Relaxed structures from a DFT study of one Xe atom in amorphous SiO2 of low density

They can include metastable forms, forms that only their symmetry keeps from distorting, and reference structures, such as a clean host or a free molecule. Many lattices were held, and may come from another functional. Learned potentials proposed many of the starting structures, and made any amorphous part.

A cell of the film with one added Xe (72 O, 36 Si and 1 Xe atoms), relaxed in r2SCAN+rVV10:
109
Lattice="12.318 -0.1508 -0.2036 -0.1481 12.188 0.2682 -0.2065 0.2695 12.4608" pbc="T T T"
O 3.632 2.752 0.291
O 5.881 11.704 0.321
Si 11.788 1.929 0.435
O 5.236 9.148 0.436
O 9.291 11.206 0.505
Si 12.051 7.128 0.587
O 1.073 2.355 0.73
O 6.134 2.014 0.821
O 10.885 3.181 0.849
O 3.432 11.03 0.826
Si 5.067 3.235 0.862
Si 10.451 4.708 1.022
O 11.819 5.586 1.027
Si 4.274 7.988 1.045
Si 10.821 11.349 1.049
O 11.314 0.657 1.341
O 5.169 6.962 1.878
O 0.007 8.112 2.121
O 3.229 8.733 2.054
Si 2.852 10.317 2.156
O 11.057 10.254 2.209
O 1.255 10.466 2.164
O 4.937 3.706 2.386
O 9.617 4.845 2.39
Si 0.072 9.56 2.789
O 7.559 6.514 2.852
Si 6.017 6.873 3.241
Si 8.42 5.228 3.376
O 7.371 3.985 3.531
O 3.42 10.989 3.507
Si 5.752 4.067 3.731
O 5.434 5.62 4.112
O 5.922 8.242 4.104
O 0.348 9.258 4.343
O 3.526 1.007 4.665
O 9.077 5.639 4.797
O 5.267 3.058 4.87
Si 3.09 11.609 4.967
Xe 0.557 5.609 5.088
O 1.546 11.3 5.42
Si 4.289 2.05 5.642
O 9.954 8.072 5.594
Si 6.342 8.493 5.661
Si 0.964 9.802 5.732
Si 8.965 6.797 5.899
O 7.067 9.928 5.867
O 7.42 7.326 6.014
O 4.03 10.85 6.059
O 2.253 8.957 6.301
O 3.187 2.932 6.447
O 9.587 10.548 6.453
O 7.679 0.135 6.62
O 5.191 1.139 6.617
O 4.97 8.459 6.556
O 12.038 9.585 6.559
Si 10.471 9.195 6.674
Si 3.72 9.463 6.857
Si 8.038 10.772 6.862
O 9.435 6.187 7.337
Si 6.426 0.667 7.516
Si 2.901 3.036 8.033
O 10.183 8.546 8.143
O 7.92 10.221 8.387
O 1.889 1.857 8.459
O 6.809 1.926 8.477
O 2.26 4.453 8.521
O 3.623 9.705 8.451
Si 9.387 7.198 8.606
O 4.327 2.82 8.754
O 5.82 11.618 8.762
O 7.797 7.406 8.874
Si 5.75 2.647 9.474
Si 6.778 10.52 9.495
O 2.178 11.61 9.54
Si 1.603 0.806 9.643
O 0.02 0.457 9.662
Si 3.065 10.308 9.84
O 6.129 9.099 9.918
O 6.314 4.08 9.98
Si 2.378 5.027 10.043
O 10.012 6.678 10.003
O 1.877 6.553 10.199
Si 6.957 7.744 10.21
O 3.924 5.005 10.42
O 9.633 12.271 10.478
O 5.906 6.618 10.619
O 2.199 9.155 10.576
Si 11.306 0.362 10.673
O 5.447 1.716 10.763
Si 5.439 5.12 10.882
O 4.221 10.828 10.854
O 7.406 11.062 10.871
O 2.059 1.442 11.079
O 1.614 4.043 11.086
O 11.307 1.848 11.333
Si 2.038 7.728 11.307
O 8.058 7.813 11.409
Si 9.448 6.987 11.506
Si 8.457 12.047 11.578
O 7.845 1.238 11.713
Si 2 2.772 12.032
Si 6.27 1.269 12.083
O 11.526 11.482 12.14
O 0.725 7.73 12.217
O 9.312 5.558 12.275
O 3.304 7.476 12.306
O 10.486 7.915 12.325
O 5.489 4.717 12.444
Si 4.55 10.893 12.43

A cell of the film with one added Xe (72 O, 36 Si and 1 Xe atoms), relaxed in r2SCAN+rVV10:
109
Lattice="12.318 -0.1508 -0.2036 -0.1481 12.188 0.2682 -0.2065 0.2695 12.4608" pbc="T T T"
O 3.629 2.759 0.303
O 5.881 11.701 0.33
Si 11.787 1.937 0.443
O 5.233 9.143 0.446
O 9.29 11.208 0.517
Si 12.043 7.141 0.578
O 1.071 2.363 0.742
O 6.129 2.013 0.829
O 10.881 3.19 0.849
O 3.429 11.027 0.828
Si 5.067 3.239 0.871
Si 10.447 4.717 1.018
O 11.814 5.596 1.009
Si 4.27 7.985 1.056
Si 10.819 11.357 1.064
O 11.309 0.668 1.35
O 5.162 6.958 1.892
O -0.014 8.123 2.114
O 3.224 8.734 2.062
Si 2.849 10.318 2.16
O 11.056 10.269 2.23
O 1.253 10.467 2.171
O 4.942 3.711 2.395
O 9.625 4.857 2.393
Si 0.068 9.564 2.796
O 7.562 6.519 2.852
Si 6.02 6.874 3.248
Si 8.423 5.232 3.376
O 7.379 3.985 3.53
O 3.421 10.993 3.508
Si 5.76 4.067 3.738
Xe 1.833 5.556 4.025
O 5.453 5.62 4.127
O 5.922 8.244 4.109
O 0.353 9.245 4.345
O 3.526 1.008 4.672
O 9.081 5.642 4.798
O 5.273 3.058 4.877
Si 3.09 11.61 4.969
O 1.546 11.297 5.419
Si 4.291 2.05 5.648
O 9.957 8.071 5.597
Si 6.341 8.495 5.666
Si 0.965 9.799 5.734
Si 8.965 6.799 5.9
O 7.064 9.931 5.876
O 7.421 7.329 6.016
O 4.03 10.849 6.059
O 2.253 8.955 6.306
O 3.19 2.93 6.457
O 9.586 10.549 6.456
O 7.682 0.138 6.627
O 5.193 1.139 6.623
O 4.97 8.458 6.56
O 12.038 9.585 6.56
Si 10.471 9.195 6.678
Si 3.72 9.464 6.86
Si 8.038 10.774 6.869
O 9.433 6.187 7.337
Si 6.428 0.669 7.523
Si 2.904 3.036 8.042
O 10.18 8.545 8.145
O 7.922 10.225 8.394
O 1.89 1.858 8.472
O 6.811 1.929 8.484
O 2.262 4.454 8.529
O 3.625 9.712 8.452
Si 9.381 7.198 8.606
O 4.329 2.821 8.762
O 5.823 11.622 8.77
O 7.791 7.407 8.872
Si 5.752 2.647 9.482
Si 6.78 10.522 9.502
O 2.182 11.613 9.553
O 0.022 0.454 9.675
Si 1.605 0.808 9.657
Si 3.07 10.31 9.845
O 6.125 9.101 9.918
O 6.315 4.081 9.988
O 10.003 6.674 10.002
Si 2.377 5.027 10.051
O 1.877 6.552 10.207
Si 6.95 7.745 10.209
O 3.923 5.002 10.432
O 9.634 12.272 10.491
O 5.901 6.619 10.62
O 2.208 9.153 10.578
Si 11.307 0.363 10.685
O 5.447 1.715 10.771
Si 5.438 5.12 10.889
O 4.227 10.826 10.86
O 7.409 11.06 10.88
O 2.058 1.444 11.093
O 1.611 4.044 11.093
O 11.311 1.852 11.34
Si 2.039 7.729 11.312
O 8.051 7.817 11.407
Si 9.44 6.989 11.503
Si 8.457 12.046 11.589
O 7.843 1.237 11.722
Si 1.999 2.777 12.044
Si 6.267 1.268 12.092
O 0.724 7.748 12.217
O 11.526 11.487 12.156
O 9.3 5.564 12.277
O 3.301 7.472 12.316
O 10.479 7.924 12.313
Si 4.551 10.89 12.437
O 5.492 4.718 12.452

A cell of the film with one added Xe (72 O, 36 Si and 1 Xe atoms), relaxed in r2SCAN+rVV10:
109
Lattice="12.318 -0.1508 -0.2036 -0.1481 12.188 0.2682 -0.2065 0.2695 12.4608" pbc="T T T"
O 3.634 2.75 0.293
O 5.884 11.7 0.317
Si 11.79 1.926 0.436
O 5.237 9.146 0.441
O 9.293 11.203 0.501
Si 12.051 7.125 0.587
O 1.075 2.353 0.733
O 6.136 2.009 0.821
O 3.434 11.03 0.827
Si 5.069 3.231 0.865
O 10.885 3.176 0.854
Si 10.452 4.705 1.019
O 11.82 5.582 1.027
Si 4.273 7.987 1.046
Si 10.823 11.343 1.044
O 11.319 0.65 1.335
O 5.163 6.958 1.88
O 0.009 8.109 2.12
O 3.228 8.734 2.053
O 11.057 10.248 2.205
Si 2.851 10.317 2.156
O 1.255 10.465 2.165
O 4.939 3.699 2.389
O 9.613 4.851 2.383
Si 0.072 9.557 2.789
O 7.555 6.513 2.853
Si 6.012 6.869 3.242
Si 8.419 5.229 3.374
O 7.373 3.985 3.534
O 3.42 10.989 3.508
Si 5.754 4.064 3.733
O 5.431 5.615 4.113
O 5.914 8.239 4.103
O 0.348 9.253 4.343
O 3.525 1.009 4.665
Xe 10.583 1.813 4.735
O 9.082 5.644 4.793
O 5.273 3.054 4.874
Si 3.087 11.612 4.966
O 1.542 11.304 5.415
Si 4.288 2.049 5.644
O 9.955 8.074 5.592
Si 6.338 8.495 5.658
Si 0.96 9.807 5.73
Si 8.963 6.801 5.896
O 7.062 9.931 5.858
O 7.419 7.33 6.011
O 4.026 10.853 6.06
O 2.248 8.962 6.301
O 3.188 2.935 6.447
O 9.581 10.551 6.448
O 7.674 0.136 6.618
O 5.186 1.138 6.622
O 4.967 8.462 6.554
O 12.033 9.594 6.557
Si 10.468 9.199 6.672
Si 3.717 9.466 6.857
Si 8.032 10.772 6.856
O 9.433 6.191 7.334
Si 6.423 0.667 7.518
Si 2.906 3.038 8.034
O 10.179 8.55 8.141
O 7.912 10.217 8.379
O 1.898 1.856 8.462
O 6.812 1.926 8.477
O 2.263 4.453 8.524
O 3.623 9.705 8.451
Si 9.385 7.201 8.604
O 4.332 2.826 8.753
O 5.818 11.619 8.765
O 7.795 7.405 8.875
Si 5.754 2.648 9.475
Si 6.777 10.518 9.493
O 2.178 11.609 9.542
Si 1.607 0.806 9.645
O 0.022 0.462 9.659
Si 3.063 10.305 9.841
O 6.129 9.097 9.92
O 6.318 4.08 9.984
Si 2.38 5.025 10.046
O 10.014 6.681 9.998
O 1.88 6.551 10.199
Si 6.957 7.742 10.213
O 3.926 5.002 10.426
O 9.634 12.273 10.474
O 5.906 6.617 10.624
O 2.195 9.153 10.574
Si 11.307 0.363 10.67
O 5.448 1.716 10.763
Si 5.441 5.118 10.887
O 4.219 10.823 10.856
O 7.41 11.06 10.867
O 2.061 1.44 11.082
O 1.615 4.041 11.088
O 11.309 1.848 11.333
Si 2.038 7.726 11.306
O 8.06 7.809 11.409
Si 9.451 6.983 11.502
Si 8.46 12.046 11.574
O 7.847 1.236 11.711
Si 2.002 2.77 12.035
Si 6.271 1.267 12.081
O 11.527 11.479 12.133
O 0.726 7.726 12.217
O 9.319 5.551 12.265
O 3.305 7.477 12.304
O 10.487 7.911 12.325
O 5.492 4.714 12.448
Si 4.551 10.891 12.431

A cell of the film with one added Xe (72 O, 36 Si and 1 Xe atoms), relaxed in r2SCAN+rVV10:
109
Lattice="12.318 -0.1508 -0.2036 -0.1481 12.188 0.2682 -0.2065 0.2695 12.4608" pbc="T T T"
O 3.634 2.748 0.292
O 5.883 11.702 0.32
Si 11.789 1.925 0.431
O 5.24 9.146 0.439
O 9.29 11.201 0.508
Si 12.049 7.129 0.586
O 1.075 2.349 0.729
O 6.139 2.013 0.818
O 10.886 3.18 0.838
O 3.433 11.027 0.826
Si 5.07 3.232 0.861
Si 10.45 4.706 1.014
O 11.817 5.586 1.024
Si 4.276 7.986 1.043
Si 10.819 11.346 1.054
O 11.311 0.657 1.34
O 5.169 6.958 1.875
O 0 8.111 2.121
O 3.23 8.73 2.052
Si 2.852 10.313 2.155
O 11.058 10.255 2.218
O 1.255 10.46 2.165
O 4.943 3.703 2.385
O 9.614 4.839 2.382
O 7.56 6.511 2.85
Si 0.071 9.557 2.792
Si 6.017 6.87 3.238
Si 8.422 5.226 3.373
O 7.373 3.985 3.539
O 3.421 10.987 3.506
Si 5.753 4.066 3.732
O 5.432 5.619 4.11
O 5.923 8.241 4.099
O 0.352 9.25 4.344
O 3.526 1.006 4.662
O 9.09 5.644 4.789
O 5.265 3.058 4.872
Si 3.09 11.608 4.965
O 1.546 11.3 5.416
Si 4.285 2.049 5.642
O 9.957 8.078 5.591
Si 6.344 8.494 5.655
Si 0.965 9.803 5.732
Si 8.968 6.801 5.892
O 7.07 9.928 5.862
O 7.422 7.326 6.006
O 4.031 10.851 6.058
O 2.253 8.958 6.301
O 3.182 2.929 6.448
O 9.589 10.556 6.451
O 7.673 0.136 6.614
O 5.186 1.138 6.618
O 4.973 8.459 6.55
O 12.039 9.59 6.558
Si 10.472 9.201 6.673
Si 3.722 9.462 6.855
Si 8.038 10.775 6.858
Xe 10.444 2.647 7.305
O 9.437 6.192 7.33
Si 6.422 0.666 7.514
Si 2.896 3.033 8.034
O 10.181 8.55 8.14
O 3.63 9.7 8.449
O 7.92 10.224 8.383
O 1.882 1.854 8.461
O 6.807 1.927 8.473
O 2.258 4.45 8.522
Si 9.387 7.2 8.601
O 4.321 2.816 8.756
O 5.819 11.618 8.762
O 7.797 7.404 8.869
Si 5.747 2.646 9.472
Si 6.779 10.52 9.493
O 2.19 11.61 9.534
Si 1.608 0.799 9.644
O 0.028 0.433 9.67
Si 3.07 10.303 9.838
O 6.13 9.097 9.913
O 6.311 4.08 9.975
Si 2.375 5.024 10.043
O 10.014 6.679 9.996
O 1.872 6.549 10.201
Si 6.957 7.743 10.206
O 3.923 5.008 10.418
O 9.637 12.259 10.48
O 5.907 6.617 10.617
O 2.199 9.152 10.571
Si 11.31 0.349 10.675
O 5.45 1.714 10.762
Si 5.438 5.12 10.88
O 4.224 10.822 10.855
O 7.407 11.059 10.87
O 2.064 1.437 11.079
O 1.616 4.038 11.086
O 11.312 1.839 11.329
Si 2.038 7.727 11.306
O 8.06 7.813 11.403
Si 9.45 6.986 11.499
Si 8.46 12.04 11.579
O 7.849 1.234 11.711
Si 2.003 2.766 12.032
Si 6.274 1.267 12.081
O 11.526 11.474 12.147
O 0.729 7.733 12.221
O 9.312 5.557 12.267
O 3.307 7.476 12.301
O 10.487 7.915 12.318
O 5.488 4.715 12.441
Si 4.552 10.891 12.43

A cell of the film with one added Xe (72 O, 36 Si and 1 Xe atoms), relaxed in r2SCAN+rVV10:
109
Lattice="12.318 -0.1508 -0.2036 -0.1481 12.188 0.2682 -0.2065 0.2695 12.4608" pbc="T T T"
O 5.677 4.414 0.047
O 3.649 2.661 0.332
Si 11.785 1.885 0.424
O 5.243 9.111 0.406
O 5.923 11.636 0.361
O 9.284 11.112 0.492
Si 12.06 7.14 0.587
O 6.171 1.968 0.842
O 1.079 2.253 0.753
O 10.922 3.175 0.807
O 3.447 11.006 0.808
Si 5.079 3.169 0.9
Si 10.481 4.699 0.994
O 11.845 5.587 0.999
Si 4.278 7.969 1.034
Si 10.801 11.309 1.058
O 11.249 0.636 1.328
O 5.192 6.939 1.836
O 0.002 8.098 2.141
O 3.266 8.73 2.068
O 11.066 10.243 2.238
Si 2.87 10.312 2.15
O 1.271 10.441 2.16
O 4.961 3.63 2.428
O 9.649 4.819 2.368
O 7.599 6.505 2.787
Si 0.085 9.55 2.802
Si 6.064 6.879 3.181
Si 8.459 5.237 3.351
O 3.431 11.025 3.488
O 7.408 3.999 3.553
Si 5.786 4.072 3.741
O 5.987 8.27 4.014
O 5.47 5.639 4.057
O 0.374 9.262 4.356
O 3.547 1.068 4.638
O 9.126 5.708 4.751
O 5.283 3.115 4.919
Si 3.095 11.673 4.937
O 1.552 11.349 5.383
O 10.056 8.118 5.58
Si 6.42 8.607 5.55
Si 4.309 2.075 5.658
Si 0.999 9.846 5.725
O 7.143 10.047 5.722
Si 9.031 6.867 5.855
O 7.512 7.466 5.944
O 4.032 10.954 6.054
O 2.308 9.016 6.269
O 3.195 2.903 6.503
O 5.055 8.611 6.451
O 9.636 10.588 6.47
O 5.229 1.155 6.604
O 7.727 0.172 6.656
Si 10.526 9.237 6.687
Si 3.772 9.543 6.817
O -0.224 9.784 6.785
Si 8.073 10.808 6.823
Xe 5.225 5.569 7.324
O 9.456 6.232 7.297
Si 6.44 0.669 7.526
Si 2.877 2.976 8.085
O 10.2 8.572 8.142
O 7.873 10.16 8.303
O 3.686 9.709 8.42
O 1.832 1.806 8.456
O 6.787 1.91 8.52
O 2.238 4.387 8.594
Si 9.406 7.215 8.59
O 5.823 11.595 8.735
O 4.263 2.701 8.864
O 7.813 7.376 8.875
Si 6.769 10.472 9.448
Si 5.714 2.574 9.54
O 2.21 11.576 9.523
Si 1.605 0.749 9.646
O 0.033 0.359 9.68
Si 3.109 10.282 9.817
O 6.126 9.05 9.893
O 10.039 6.694 9.985
O 6.279 3.994 10.078
Si 2.366 4.981 10.105
O 1.839 6.5 10.241
Si 6.967 7.707 10.213
O 3.913 4.999 10.485
O 2.252 9.107 10.526
O 9.649 12.206 10.481
Si 11.317 0.301 10.684
O 5.95 6.563 10.666
O 5.45 1.61 10.81
O 4.252 10.812 10.842
O 7.414 11.015 10.82
Si 5.432 5.082 10.945
O 2.069 1.393 11.076
O 1.624 3.996 11.161
O 11.325 1.799 11.318
Si 2.037 7.711 11.304
O 8.078 7.813 11.4
Si 9.47 6.989 11.491
Si 8.462 11.974 11.566
O 7.87 1.171 11.724
Si 6.301 1.205 12.12
Si 2.015 2.697 12.066
O 0.729 7.793 12.219
O 11.53 11.44 12.167
O 9.339 5.554 12.251
O 3.289 7.452 12.314
O 10.493 7.921 12.326
Si 4.571 10.863 12.421

A cell of the film with one added Xe (72 O, 36 Si and 1 Xe atoms), relaxed in r2SCAN+rVV10:
109
Lattice="12.318 -0.1508 -0.2036 -0.1481 12.188 0.2682 -0.2065 0.2695 12.4608" pbc="T T T"
O 3.604 2.767 0.294
O 5.847 11.723 0.325
Si 11.76 1.94 0.43
O 5.211 9.165 0.444
O 9.255 11.218 0.516
Si 12.016 7.149 0.582
O 1.046 2.361 0.731
O 6.111 2.036 0.815
O 10.859 3.198 0.83
O 3.395 11.039 0.817
Si 5.041 3.255 0.859
Si 10.419 4.723 1.006
O 11.785 5.605 1.017
Si 4.245 8.003 1.041
Si 10.784 11.365 1.063
O 11.278 0.677 1.344
O 5.133 6.973 1.876
O 3.194 8.744 2.047
O -0.051 8.129 2.121
Si 2.816 10.328 2.148
O 11.022 10.278 2.231
O 1.219 10.473 2.162
O 4.921 3.725 2.385
O 9.577 4.853 2.37
O 7.526 6.525 2.844
Si 0.035 9.574 2.795
Si 5.985 6.888 3.236
Si 8.393 5.244 3.368
O 3.388 11.005 3.496
O 7.346 4.003 3.551
Si 5.725 4.086 3.736
O 5.402 5.639 4.112
O 5.895 8.262 4.093
O 0.325 9.262 4.344
O 3.496 1.023 4.657
O 9.071 5.671 4.776
O 5.229 3.079 4.874
Si 3.062 11.624 4.957
O 1.519 11.316 5.411
Si 4.252 2.065 5.641
O 9.93 8.105 5.583
Si 6.315 8.512 5.65
Si 0.938 9.82 5.73
Si 8.944 6.826 5.88
O 7.04 9.946 5.867
O 7.397 7.345 5.994
O 4.004 10.864 6.047
O 2.225 8.974 6.301
O 9.558 10.578 6.448
O 3.146 2.94 6.45
O 4.944 8.473 6.545
O 7.645 0.157 6.613
O 5.155 1.153 6.613
O 12.011 9.613 6.556
Si 10.443 9.225 6.668
Si 3.695 9.479 6.849
Si 8.009 10.795 6.859
O 9.412 6.216 7.317
Si 6.391 0.685 7.512
Xe 10.422 2.743 7.496
Si 2.856 3.046 8.035
O 10.152 8.572 8.135
O 3.605 9.72 8.443
O 7.896 10.249 8.386
O 1.839 1.87 8.464
O 6.77 1.947 8.47
O 2.217 4.465 8.523
Si 9.358 7.221 8.59
O 4.28 2.826 8.76
O 5.791 11.636 8.76
O 7.767 7.425 8.856
Si 5.709 2.66 9.47
Si 6.75 10.539 9.493
O 2.171 11.63 9.532
Si 1.578 0.812 9.647
O 0.002 0.431 9.679
Si 3.046 10.319 9.833
O 6.102 9.115 9.906
O 6.272 4.095 9.972
Si 2.337 5.041 10.043
O 9.982 6.691 9.982
O 1.83 6.565 10.206
Si 6.928 7.758 10.195
O 3.886 5.031 10.413
O 9.607 12.267 10.487
O 5.877 6.633 10.604
O 2.171 9.168 10.562
Si 11.281 0.356 10.682
O 5.419 1.728 10.761
Si 5.401 5.139 10.873
O 4.2 10.833 10.853
O 7.373 11.075 10.875
O 2.037 1.452 11.08
O 1.584 4.052 11.088
O 11.286 1.849 11.329
Si 2.007 7.746 11.304
O 8.031 7.825 11.392
Si 9.421 6.999 11.486
Si 8.427 12.055 11.584
O 7.818 1.249 11.713
Si 1.974 2.782 12.034
Si 6.242 1.285 12.081
O 0.706 7.763 12.231
O 11.492 11.486 12.158
O 9.285 5.571 12.255
O 3.282 7.495 12.294
O 10.459 7.929 12.302
O 5.453 4.738 12.436
Si 4.521 10.907 12.43
